Relaxed surfaces of Nd2AlCuO6 (P21/c)

Miller indices refer to the conventional cell with roughly a = 5.4 Å, b = 5.4 Å, c = 9.3 Å, beta = 125.3°. A slab's termination, or an adsorbate's site, needn't be the most stable one. Unless it was free, the lattice is the bulk crystal's, which may come from another functional.

A (11-3) slab (8 Al, 8 Cu, 16 Nd and 48 O atoms), relaxed in r2SCAN with the first 32 atoms held:
80
Lattice="7.63 0 0 0 10.7769 0 0 0 25.9426" pbc="T T F"
O 1.865 5.327 11.258
Nd 1.808 2.792 11.511
Nd 5.564 2.752 11.555
Al 0.001 5.374 11.624
Cu 3.816 5.374 11.624
O 1.867 10.388 11.576
Al 0.001 10.763 11.624
Cu 3.816 10.763 11.624
O 5.764 0.36 11.673
Nd 2.067 7.997 11.694
Nd 5.823 7.957 11.738
O 5.767 5.422 11.991
O 0.232 6.911 12.716
O 0.318 1.462 12.777
O 3.585 3.784 12.789
O 4.041 9.174 12.795
O 7.406 9.65 13.148
O 3.585 1.136 13.226
O 0.232 4.264 13.154
O 3.499 6.585 13.166
O 5.68 2.626 13.952
Nd 1.749 0.051 14.249
Nd 5.624 0.09 14.205
Cu 0.001 2.673 14.318
Al 3.816 2.673 14.318
O 5.683 7.687 14.27
Cu 0.001 8.061 14.318
Al 3.816 8.061 14.318
Nd 2.008 5.256 14.432
Nd 5.883 5.295 14.388
O 1.949 8.436 14.367
O 1.952 2.72 14.685
O 7.59 4.226 7.849
O 0.086 9.599 7.904
O 3.745 0.86 8.018
O 3.746 6.299 7.994
O 5.747 7.877 8.605
Cu 0.043 2.682 8.843
Nd 5.766 5.301 8.817
O 5.749 2.377 8.869
Nd 1.873 5.301 8.886
Cu 7.625 8.059 8.887
Nd 5.856 10.641 8.936
Al 3.821 2.348 8.981
O 1.97 2.901 8.959
Al 3.912 7.77 9.014
Nd 1.976 10.53 9.008
O 1.951 8.053 9.138
O 0.217 1.123 9.942
O 4.056 4.086 9.914
O 4.02 9.468 9.889
O 7.502 6.49 9.955
O 3.625 1.572 10.589
O 7.386 3.909 10.598
O 3.999 6.951 10.601
O 7.321 9.334 10.57
O 7.448 1.096 15.342
O 4.061 4.138 15.345
O 0.192 6.475 15.353
O 4.126 9.49 15.373
O 3.945 1.557 15.988
O 7.391 3.961 16.029
O 3.6 6.925 16.001
O 7.426 9.356 16.054
O 1.866 10.771 16.804
Al 7.535 0.278 16.929
Nd 1.841 8.294 16.935
O 1.847 5.146 16.983
Al 7.626 5.699 16.961
Nd 5.591 8.183 17.007
Nd 1.943 2.746 17.057
Nd 5.681 2.746 17.126
Cu 3.774 5.365 17.099
O 5.698 5.67 17.074
Cu 3.822 10.765 17.056
O 5.699 0.17 17.337
O 0.071 1.749 17.948
O 0.072 7.187 17.925
O 3.731 9.226 18.038
O 3.856 3.821 18.094

A (010) slab (8 Al, 8 Cu, 16 Nd and 48 O atoms), relaxed in r2SCAN with the first 32 atoms held:
80
Lattice="7.61 0 0 -0.0014 10.79 0 0 0 26.042" pbc="T T F"
Nd 5.705 5.353 11.489
Nd 5.704 10.748 11.489
O 1.946 3.085 11.612
O 1.945 8.48 11.612
O 5.663 2.31 11.733
Cu 0 2.698 11.672
Al 3.805 2.698 11.672
O 5.663 7.705 11.733
Cu -0.001 8.093 11.672
Al 3.804 8.093 11.672
Nd 1.904 0.042 11.855
Nd 1.903 5.437 11.855
O 4.097 4.175 12.831
O 4.097 9.57 12.831
O 7.311 4.239 12.886
O 7.31 9.634 12.886
O 0.293 1.477 13.211
O 3.506 1.541 13.156
O 0.292 6.872 13.211
O 3.505 6.936 13.156
Nd 5.709 2.74 14.187
Nd 5.708 8.135 14.187
O 1.858 5.007 14.309
O 1.857 10.402 14.309
Al 0 0 14.37
Cu 3.805 0 14.37
O 5.751 0.388 14.43
Al -0.001 5.395 14.37
Cu 3.804 5.395 14.37
O 5.751 5.783 14.43
Nd 1.901 2.655 14.553
Nd 1.9 8.05 14.553
O 3.693 1.492 7.946
O 3.693 6.887 7.946
O 0.103 1.547 8.033
O 0.103 6.942 8.033
Nd 5.693 2.439 8.827
Nd 5.693 7.834 8.827
O 1.901 4.942 8.942
Cu 3.795 5.336 8.927
O 1.9 10.337 8.942
Cu 3.794 10.731 8.927
O 5.702 0.131 8.997
O 5.702 5.526 8.997
Al 0.119 0.081 9.059
Nd 1.935 2.545 9.142
Al 0.118 5.476 9.059
Nd 1.934 7.94 9.142
O 7.352 3.873 9.969
O 7.351 9.268 9.969
O 4.079 3.831 10.067
O 4.078 9.226 10.067
O 0.229 1.084 10.575
O 3.546 1.249 10.612
O 0.228 6.479 10.575
O 3.546 6.644 10.612
O 7.351 3.947 15.43
O 7.351 9.342 15.43
O 4.034 3.783 15.467
O 4.033 9.178 15.467
O 0.274 1.134 15.975
O 0.273 6.529 15.975
O 3.548 1.177 16.075
O 3.547 6.572 16.075
Nd 5.739 5.244 16.901
Nd 5.738 10.639 16.901
O 1.896 2.83 17.045
Al 3.924 2.78 16.983
O 1.896 8.225 17.045
Al 3.923 8.175 16.983
O 5.707 2.246 17.1
Cu 7.6 2.64 17.115
O 5.706 7.641 17.1
Cu 7.6 8.035 17.115
Nd 1.888 5.138 17.214
Nd 1.887 10.533 17.214
O 3.908 4.245 18.009
O 3.907 9.64 18.009
O 7.497 4.191 18.096
O 7.497 9.586 18.096
